Relaxed structures: amorphous W66Zr25Co9

A learned potential made each cell by melting and quenching, and DFT then relaxed it at 0 K.

A cell of the glass, with its volume free (Co8W65Zr25), relaxed in r2SCAN:
98
Lattice="12.0002 0 0 0 12.0002 0 0 0 12.0002" pbc="T T T"
W 4.875 7.237 0.053
W 5.158 2.833 0.42
Zr 11.849 7.648 0.525
Zr 9.317 9.845 0.654
W 11.526 4.792 0.84
Co 2.569 8.049 0.763
W 0.636 2.34 1.001
W 8.121 4.103 0.982
W 5.4 0.165 1.057
Zr 8.05 0.757 1.133
Zr 2.625 5.091 1.098
Co 10.593 0.627 1.197
W 6.346 9.665 1.316
Zr 0.567 11.098 1.382
W 5.691 5.015 1.749
W 3.723 10.359 1.72
Zr 7.796 7.154 1.852
Zr 3.253 1.75 2.388
Co 10.15 5.828 2.49
W 4.149 7.198 2.523
Zr 10.129 2.813 2.626
Zr 6.613 2.372 3.112
Zr 10.758 8.447 3.067
Zr 1.795 8.873 3.086
W 0.953 3.719 3.222
W 1.084 6.257 3.24
Co 7.932 9.712 3.186
W 0.45 0.868 3.45
W 8.108 4.88 3.628
W 5.908 11.551 3.564
Zr 9.619 11.852 3.837
Zr 3.87 4.37 4.041
W 4.659 9.306 4.141
W 2.869 11.473 4.196
Zr 6.131 6.681 4.622
W 0.133 10.264 4.687
W 10.829 5.253 4.846
W 3.1 7.076 4.922
Zr 9.087 7.501 4.866
W 4.679 1.488 5.068
W 2.102 2.118 5.165
W 11.54 2.551 5.229
W 8.888 2.94 5.152
W 0.266 7.562 5.537
W 7.343 0.751 5.722
W 6.289 3.566 5.804
Zr 7.22 9.722 5.835
W 1.544 4.822 5.977
W 2.446 9.635 5.988
W 0.469 0.017 6.374
W 8.22 5.215 6.424
Zr 9.953 10.137 6.387
W 5.06 11.086 6.445
W 4.85 8.323 6.722
W 9.935 1.15 6.776
W 4.549 5.67 6.762
W 3.695 3.219 6.932
W 3.077 0.49 7.176
W 10.526 3.982 7.243
W 10.06 7.159 7.397
W 2.421 7.27 7.474
Co 8.032 2.799 7.662
W 5.785 1.554 7.754
Zr 7.275 7.175 7.993
Zr 0.869 2.4 8.097
W 0.162 5.857 8.085
Zr 0.308 9.109 8.123
W 7.883 11.953 8.351
W 5.902 4.34 8.549
W 3.311 9.611 8.647
W 10.967 11.677 8.641
W 2.713 4.867 8.707
W 6.163 9.674 8.709
Co 4.651 11.635 9.039
W 9.108 9.611 9.111
W 9.99 2.154 9.218
W 1.668 11.636 9.271
W 3.968 2.269 9.447
W 4.765 7.119 9.385
Zr 9.042 4.949 9.458
W 10.512 7.452 9.931
W 11.892 4.285 10.287
Zr 7.284 2.491 10.387
Zr 2.022 7.073 10.36
Co 5.554 0.798 10.748
W 11.436 9.9 10.668
W 0.078 1.089 10.797
W 4.395 4.709 10.805
W 9.502 0.068 10.857
Zr 7.448 8.105 10.901
W 7.098 10.982 10.921
W 2.128 3.178 10.986
W 4.643 9.731 11.101
W 1.954 9.806 11.143
W 6.79 5.408 11.22
Zr 3.033 0.453 11.597
W 10.03 2.749 11.76
Co 9.419 6.123 11.859

A cell of the glass, with its volume free (Co10W67Zr25), relaxed in r2SCAN:
102
Lattice="12.1133 0 0 0 12.1133 0 0 0 12.1133" pbc="T T T"
W 1.602 8.073 0.004
W 2.24 10.715 0.063
W 0.221 0.23 0.302
Zr 6.893 10.775 0.419
W 9.141 8.629 0.489
W 10.902 4.712 0.696
W 1.368 5.543 0.859
Zr 9.783 11.326 0.902
W 3.906 6.774 0.992
W 6.648 7.379 1.135
W 8.303 3.592 1.213
Zr 10.815 2.095 1.434
W 5.86 4.603 1.411
W 0.207 9.809 1.552
W 4.57 11.633 1.577
W 1.39 2.91 1.747
W 4.056 2.323 1.973
W 9.32 6.288 2.045
W 3.109 9.37 2.278
W 6.666 1.832 2.4
W 11.759 7.252 2.36
Co 5.547 9.228 2.395
W 3.159 4.754 2.604
Zr 2.04 0.108 2.749
Co 11.275 11.703 2.924
W 9.073 1.162 3.143
W 2.085 7.143 3.19
W 10.175 9.226 3.168
W 0.104 4.813 3.386
W 7.804 8.12 3.373
W 7.403 5.111 3.61
W 9.716 3.791 3.68
Zr 5.051 6.749 3.735
Zr 7.422 11.226 3.834
W 5.112 3.673 4.022
W 4.853 0.812 4.072
Co 4.241 10.497 4.156
W 2.519 2.621 4.326
Zr 0.679 10.059 4.425
Zr 11.932 1.645 4.463
W 9.855 6.521 4.563
W 6.069 9.148 5.06
W 3.039 8.483 5.185
W 10.122 11.665 5.182
Zr 7.309 2.13 5.286
W 9.186 9.223 5.548
Zr 2.744 5.294 5.563
W 2.902 12.103 5.603
Co 9.678 2.157 5.728
Co 7.503 6.986 5.694
Zr 0.289 7.37 5.664
Zr 11.374 4.306 6.191
W 6.078 4.682 6.179
W 8.687 4.665 6.229
W 4.311 2.361 6.274
W 5.122 7.142 6.574
W 0.543 11.932 6.613
Zr 5.987 11.891 6.674
W 9.929 7.114 7.146
W 4.276 9.665 7.129
Zr 1.697 2.561 7.338
W 1.39 9.694 7.302
W 8.752 11.861 7.444
W 10.898 1.259 7.614
Co 2.714 7.453 7.66
Zr 7.517 9.028 7.718
W 10.688 10.065 7.861
W 1.052 5.649 7.953
W 3.556 12.086 8.123
Zr 8.645 2.649 8.442
Zr 4.145 5.019 8.412
Zr 7.318 5.957 8.534
Zr 5.528 2.405 8.834
Co 11.714 3.269 8.789
W 0.239 7.84 9.052
W 5.003 7.823 9.079
Zr 10.18 5.181 9.326
W 5.765 10.342 9.407
Zr 1.141 0.137 9.532
Co 2.088 3.922 9.456
W 7.172 0.384 9.659
W 9.595 7.977 9.681
Zr 2.725 9.524 9.666
Co 3.205 1.957 9.769
W 8.768 10.571 10.229
W 10.437 0.639 10.309
W 2.909 6.664 10.388
W 0.614 5.55 10.515
W 7.157 8.323 10.679
Zr 11.622 9.922 10.821
W 4.315 11.848 10.768
W 7.105 3.783 10.857
Co 9.738 3.269 11.038
W 5.614 6.109 11.03
Zr 0.389 2.816 11.129
Zr 3.631 4.023 11.632
W 8.426 5.983 11.594
W 8.315 1.359 11.751
W 11.102 7.143 11.769
W 4.575 9.003 11.862
W 5.743 1.739 11.973
W 2.727 1.249 12.098

A cell of the glass, with its volume free (Co8W65Zr25), relaxed in r2SCAN:
98
Lattice="11.9955 0 0 0 11.9955 0 0 0 11.9955" pbc="T T T"
W 0.392 6.405 0.214
W 11.28 3.813 0.491
Zr 10.05 1.24 0.639
W 4.341 9.94 0.552
Co 5.195 3.869 0.92
W 9.71 6.104 0.978
Zr 7.107 8.161 0.981
W 9.426 10.365 1.214
Zr 2.058 4.455 1.315
Zr 4.116 6.905 1.282
W 2.214 11.812 1.325
W 6.925 11.202 1.354
W 7.16 5.216 1.52
Zr 6.794 2.119 2.021
Zr 11.29 8.697 2.074
W 3.407 2.243 2.152
W 0.435 2.232 2.315
W 11.803 11.675 2.398
W 2.683 9.632 2.621
W 4.5 11.964 2.646
W 9.44 3.411 2.652
W 11.485 5.415 2.743
W 1.408 7.258 2.689
W 5.506 9.408 2.995
W 8.964 0.293 3.078
Co 8.932 6.483 3.216
W 4.795 4.474 3.261
W 6.53 7.027 3.542
W 8.352 9.29 3.615
Co 2.397 5.255 3.682
W 6.627 11.658 4.127
W 7.221 4.427 4.214
Zr 3.85 7.457 4.275
Zr 1.643 0.433 4.428
W 10.697 1.514 4.417
W 10.822 10.475 4.449
Co 2.786 2.735 4.459
W 5.203 2.081 4.614
Zr 0.482 3.765 4.796
Zr 10.803 7.543 4.794
W 1.258 9.375 4.821
W 9.838 4.584 4.878
W 7.943 2.11 5.095
Zr 3.99 10.731 5.211
W 1.267 6.546 5.458
W 8.365 6.787 5.758
W 8.641 11.661 5.758
Zr 3.499 4.629 6.016
W 5.932 6.032 5.993
Zr 6.447 8.941 6.057
Co 9.296 9.361 6.075
W 6.083 0.34 6.64
Co 8.255 4.306 6.743
W 3.101 8.239 6.673
W 3.758 1.485 6.856
Zr 10.312 2.426 7.111
W 0.286 8.444 7.185
Zr 1.303 2.513 7.293
Zr 6.062 3.415 7.339
Zr 10.895 11.345 7.293
Zr 10.884 5.511 7.429
Zr 1.863 11.153 7.465
W 1.865 5.934 7.909
W 7.434 6.335 8.221
W 4.564 6.834 8.302
W 8.046 1.472 8.361
Zr 9.582 8.367 8.424
Zr 4.583 10.24 8.355
Zr 7.655 10.751 8.39
W 3.631 3.938 8.772
W 5.496 0.923 9.118
W 2.383 8.575 9.117
W 8.409 4.121 9.176
W 2.818 1.419 9.442
W 0.076 9.897 9.516
W 0.259 7.143 9.615
W 6.415 8.321 9.551
W 0.212 0.752 9.652
W 10.159 2.424 10.018
Zr 0.846 4.023 10.044
W 9.903 11.337 10.19
W 10.378 5.472 10.362
W 6.437 2.85 10.557
W 2.769 6.223 10.589
W 2.55 11.025 10.598
Zr 5.737 5.592 10.718
Co 5.798 10.652 10.736
Co 4.297 8.271 10.751
W 8.297 6.769 10.855
W 7.644 0.633 11.036
W 8.121 9.71 10.977
W 3.58 3.614 11.223
W 10.475 8.402 11.302
W 1.439 1.752 11.841
Zr 4.634 0.864 11.896
W 8.507 3.752 11.881
W 1.7 8.787 11.858
W 11.993 10.907 11.897

A cell of the glass, with its volume free (Co10W67Zr25), relaxed in r2SCAN:
102
Lattice="12.1206 0 0 0 12.1206 0 0 0 12.1206" pbc="T T T"
W 9.052 2.093 0.009
W 5.714 5.676 0.252
Zr 7.13 0.309 0.394
W 6.482 3.095 0.45
Zr 7.311 9.677 0.542
Zr 3.447 3.937 0.728
W 4.7 11.192 0.7
Zr 2.115 0.764 0.811
W 2.768 6.891 0.769
W 2.525 9.732 0.81
Zr 12.108 8.271 0.883
Zr 9.925 11.296 1.183
W 8.188 4.835 1.383
Co 9.429 8.459 1.371
W 0.56 5.613 1.619
W 11.261 1.399 1.809
W 5.059 1.464 1.926
W 10.463 3.961 2.199
Co 4.503 6.601 2.298
W 0.449 10.702 2.322
W 0.919 3.223 2.473
W 9.905 6.576 2.586
Zr 7.016 7.203 2.702
W 4.823 9.176 2.665
Co 7.02 10.805 2.681
Zr 8.135 2.02 2.842
W 3.139 11.244 3.006
Zr 5.636 4.381 3.167
W 2.671 5.173 3.442
Zr 2.139 8.171 3.351
W 8.961 9.695 3.371
W 3.399 2.425 3.53
W 1.12 0.829 3.626
W 5.381 11.876 3.966
Zr 11.485 8.587 4.188
W 10.779 11.599 4.223
W 10.794 2.209 4.361
Zr 8.633 4.757 4.455
Zr 11.833 5.283 4.508
W 4.431 7.059 4.846
Co 9.132 7.254 5.017
W 1.402 10.619 4.978
Zr 7.975 11.988 5.093
W 1.36 3.055 5.228
Zr 6.603 9.07 5.199
W 3.889 9.848 5.297
Zr 5.996 2.204 5.473
W 3.249 0.757 5.588
Co 2.043 6.064 5.632
W 9.543 9.625 5.966
W 0.28 0.588 6.16
W 8.563 2.659 6.237
W 6.432 5.822 6.157
Zr 3.974 3.886 6.261
W 1.897 8.419 6.369
Co 11.81 10.244 6.616
W 5.455 11.528 6.729
Zr 11.115 3.153 7
W 9.881 0.274 7.07
Zr 11.193 7.244 7.14
W 7.997 7.754 7.289
W 1.281 4.686 7.447
W 4.018 6.267 7.427
W 1.929 1.975 7.65
W 8.624 4.935 7.725
W 7.694 10.447 7.676
W 2.863 11.429 7.761
W 7.381 0.977 7.873
Co 6.507 3.57 8.103
Zr 4.55 8.841 8.186
W 4.63 1.538 8.358
W 1.054 9.636 8.555
W 10.157 9.775 8.649
W 11.823 0.32 8.725
W 1.724 6.837 8.68
W 9.539 2.431 9.294
W 11.019 5.154 9.329
Zr 6.242 6.135 9.272
W 9.229 6.993 9.436
Zr 3.228 3.917 9.509
W 0.349 3.045 9.58
W 7.466 8.901 9.809
Zr 5.889 11.3 9.873
W 11.733 7.861 10.023
W 1.975 1.033 10.1
W 6.965 2.005 10.17
W 9.043 11.73 10.206
W 3.126 10.877 10.439
Co 3.764 6.262 10.482
Co 5.412 3.965 10.566
W 8.303 4.551 10.617
W 2.169 8.359 10.729
W 1.062 5.672 11.069
Zr 0.212 10.674 11.14
W 11.386 1.149 11.238
W 4.523 1.452 11.207
W 9.749 9.153 11.216
Zr 4.948 8.432 11.532
W 10.981 3.754 11.747
W 7.805 7.067 11.804
Co 1.219 3.054 11.936
W 10.399 6.251 11.964

A cell of the glass, with its volume free (Co8W65Zr25), relaxed in r2SCAN:
98
Lattice="11.9968 0 0 0 11.9968 0 0 0 11.9968" pbc="T T T"
Zr 2.968 11.686 0.045
W 6.463 10.717 0.249
Zr 9.351 6.379 0.456
W 0.898 1.917 0.552
W 3.312 2.748 0.708
Zr 0.067 10.843 0.757
W 10.997 3.83 0.911
W 5.775 3.561 1.141
W 7.439 1.268 1.227
W 0.379 6.176 1.21
W 6.474 6.378 1.306
W 4.967 8.729 1.319
Zr 1.973 8.635 1.503
Zr 3.603 5.83 1.694
W 4.906 0.871 1.804
W 7.799 8.727 1.766
W 8.222 4.183 1.986
Zr 9.219 11.196 2.014
Co 11.41 0.96 2.103
Zr 10.846 8.387 2.552
W 3.508 10.735 2.622
W 1.559 3.983 2.687
W 2.064 0.963 2.835
W 4.174 3.149 3.227
Zr 9.604 2.038 3.329
W 10.808 5.11 3.299
Zr 6.421 10.979 3.332
W 8.569 6.655 3.393
W 6.668 2.227 3.635
W 6.008 5.258 3.645
W 1.168 6.648 3.658
Co 3.463 7.786 3.733
W 6.096 7.963 3.73
W 11.449 11.41 3.866
W 0.202 2.386 4.207
W 8.756 9.166 4.438
Zr 1.4 9.428 4.473
W 4.245 0.694 4.616
W 3.416 5.324 4.619
Co 4.478 9.722 4.576
W 8.354 4.409 4.672
W 8.673 11.704 4.92
W 2.552 2.798 5.249
W 1.629 0.226 5.44
W 0.83 4.846 5.668
Zr 10.865 7.099 5.767
W 10.561 3.555 5.904
W 8.338 2.132 6.032
Zr 5.637 3.644 5.954
W 6.612 9.719 5.959
W 10.854 0.753 6.134
W 6.245 0.48 6.179
Zr 7.627 6.842 6.154
W 4.799 7.138 6.153
W 2.095 7.192 6.231
W 10.973 10.142 6.203
Zr 3.817 10.25 6.891
Co 8.81 9.119 7.111
W 0.817 2.655 7.325
Co 8.552 4.515 7.318
W 3.376 4.641 7.346
W 1.241 9.439 7.401
Zr 3.825 1.508 7.516
Zr 8.457 11.644 7.687
W 0.898 0.029 7.874
W 11.018 4.962 8.095
W 6.026 8.448 8.112
Zr 6.17 5.672 8.536
W 3.389 7.27 8.515
Zr 10.048 1.963 8.682
Zr 7.131 2.449 8.66
W 5.741 11.462 8.73
Co 4.959 3.462 8.753
W 0.251 7.54 8.763
W 1.498 5.065 8.999
Zr 9.269 7.416 9.131
W 3.156 11.715 9.315
Zr 10.722 10.403 9.436
W 7.623 9.832 9.598
W 9.045 4.694 9.711
W 2.424 2.352 10.059
W 1.467 9.825 10.148
W 0.511 0.535 10.298
W 11.792 3.181 10.31
Zr 4.481 9.365 10.428
Zr 3.944 4.689 10.578
W 8.11 0.185 10.696
W 11.514 5.741 10.701
Zr 5.359 1.571 10.886
Co 4.924 6.91 10.867
W 6.865 4.807 11.125
Zr 2.234 7.117 11.08
W 7.011 7.947 11.208
W 11.567 8.24 11.432
W 8.597 2.905 11.57
W 10.368 1.007 11.783
Co 1.513 4.374 11.793
W 9.257 9.441 11.756

A cell of the glass, with its volume free (Co10W67Zr25), relaxed in r2SCAN:
102
Lattice="12.123 0 0 0 12.123 0 0 0 12.123" pbc="T T T"
W 9.319 8.355 0.277
Zr 5.781 1.521 0.536
W 9.101 5.703 0.601
Co 3.694 11.578 0.744
W 2.707 1.835 0.81
Zr 11.999 7.012 0.825
W 4.524 9.057 0.945
W 7.257 10.627 0.879
W 1.782 9.682 1.011
W 6.505 4.447 1.139
W 1.753 4.722 1.138
W 11.355 9.663 1.108
W 12.12 2.325 1.284
Zr 9.006 2.756 1.463
W 4.247 6.162 1.518
Zr 6.942 7.516 1.705
Zr 10.264 12.115 1.687
W 1.373 0.007 2.195
W 4.11 3.567 2.22
W 2.07 7.603 2.512
W 4.17 0.884 2.816
W 9.887 7.42 2.866
W 7.535 0.222 3.036
Zr 11.376 4.736 2.958
W 8.753 9.765 2.986
Co 1.892 2.757 3.117
W 8.187 5.107 3.137
W 5.993 10.129 3.187
W 6.582 2.734 3.341
W 3.326 10.326 3.389
W 4.605 7.775 3.514
W 11.775 1.364 3.675
W 5.561 5.317 3.743
Zr 0.259 10.038 3.842
Zr 2.575 5.361 4.185
W 7.375 7.641 4.43
W 2.259 0.658 4.574
W 9.734 11.914 4.566
W 4.282 2.766 4.82
Zr 9.604 2.866 4.821
W 0.042 7.133 4.819
W 9.576 6.029 5.15
W 2.506 8.192 5.182
Zr 5.178 0.043 5.282
W 9.994 8.853 5.318
W 7.413 1.622 5.546
W 5.044 9.284 5.691
W 7.016 4.554 5.76
Zr 7.58 10.421 5.903
W 11.584 4.778 6.024
Zr 1.269 3.001 6.053
W 2.666 10.707 6.099
W 4.914 6.742 6.212
Zr 0.008 0.066 6.331
W 4.201 4.381 6.853
W 8.056 7.384 6.902
Zr 0.425 9.138 7.03
W 9.212 0.272 7.078
W 2.93 1.093 7.192
Zr 1.819 6.12 7.185
W 9.155 4.819 7.432
W 5.332 2.156 7.504
Co 6.924 0.373 7.767
W 10.516 2.379 7.774
W 3.361 8.629 7.805
W 9.82 9.634 7.814
Co 7.732 2.823 7.933
Zr 11.011 6.916 7.895
Zr 4.799 11.131 8.226
W 6.65 5.329 8.333
W 6.125 8.097 8.326
W 1.688 11.126 8.672
W 0.784 1.587 8.836
W 2.647 3.644 8.849
W 11.948 4.194 8.893
W 11.123 11.731 8.919
W 4.012 6.091 9.093
Co 1.713 7.967 9.264
Zr 7.519 10.485 9.357
W 8.647 1.242 9.6
W 5.264 3.527 9.702
Zr 8.704 7.4 9.743
W 9.424 4.254 9.893
Co 6.193 1.034 9.962
Zr 3.499 1.097 10.207
W 1.253 5.724 10.264
W 4.804 8.79 10.251
Zr 11.931 9.001 10.374
Co 10.806 6.325 10.668
W 10.814 1.966 10.771
W 2.922 10.308 10.767
W 1.265 3.005 11.058
W 7.453 3.183 11.128
Zr 6.098 6.244 11.067
Zr 9.674 10.915 11.184
Co 5.456 11.138 11.271
Co 6.991 8.83 11.385
Zr 0.709 12.021 11.464
W 3.684 4.292 11.603
Zr 2.756 7.362 11.634
Co 8.092 0.625 11.973
W 11.285 4.381 11.997
